Relaxed surfaces of HfPt3 (P63/mmc)

Miller indices refer to the conventional cell with roughly a = 5.6 Å, c = 9.2 Å. A slab's termination, or an adsorbate's site, needn't be the most stable one. Unless it was free, the lattice is the bulk crystal's, which may come from another functional.

A (0001) slab with CO added as an adsorbate (CHf4OPt12), relaxed in RPBE with the first 8 atoms held:
18
Lattice="5.7414 0 0 -2.8707 4.9722 0 0 0 22.0327" pbc="T T F"
Pt -1.385 2.515 6.271
Pt 1.385 2.515 6.271
Pt 0 4.914 6.271
Hf 0 0 6.397
Pt 1.46 0.843 8.594
Pt 4.281 0.843 8.594
Hf 0 3.315 8.594
Pt 2.871 3.286 8.594
Hf 2.871 4.938 10.911
Pt 2.871 0 10.95
Pt 1.418 2.447 11.01
Pt 4.323 2.447 11.01
Hf 2.871 1.719 13.205
Pt -1.475 4.262 13.243
Pt 1.475 4.262 13.243
Pt 0 1.839 13.485
C 0 1.758 15.353
O 0 1.68 16.509

A (0001) slab with CO added as an adsorbate (CHf4OPt12), relaxed in RPBE with the first 8 atoms held:
18
Lattice="5.7414 0 0 -2.8707 4.9722 0 0 0 22.0327" pbc="T T F"
Pt -1.385 2.515 6.271
Pt 1.385 2.515 6.271
Pt 0 4.914 6.271
Hf 0 0 6.397
Pt 1.46 0.843 8.594
Pt 4.281 0.843 8.594
Hf 0 3.315 8.594
Pt 2.871 3.286 8.594
Hf 2.843 4.956 10.925
Pt 2.842 0.002 10.968
Pt 1.423 2.461 10.968
Pt 4.296 2.48 11.004
Hf 2.898 1.673 13.208
Pt 1.425 4.138 13.256
Pt -0.009 1.643 13.377
Pt -1.452 4.143 13.377
C 0.684 0.395 14.855
O 0.679 0.392 16.041

A (0001) slab with CO added as an adsorbate (CHf4OPt12), relaxed in RPBE with the first 8 atoms held:
18
Lattice="5.7414 0 0 -2.8707 4.9722 0 0 0 22.0327" pbc="T T F"
Pt 0 1.614 6.278
Hf 2.871 1.657 6.329
Pt -1.473 4.165 6.278
Pt 1.473 4.165 6.278
Hf 0 0 8.594
Pt 2.871 0 8.594
Pt -1.435 2.486 8.594
Pt 1.435 2.486 8.594
Pt 2.871 3.324 10.922
Pt 1.479 0.853 10.973
Pt 4.263 0.853 10.973
Hf 0 3.33 11.009
Hf 0 0.075 13.117
Pt -1.401 2.629 13.265
Pt 1.401 2.629 13.265
Pt 2.871 0.195 13.498
C 2.871 0.166 15.373
O 2.871 0.11 16.53
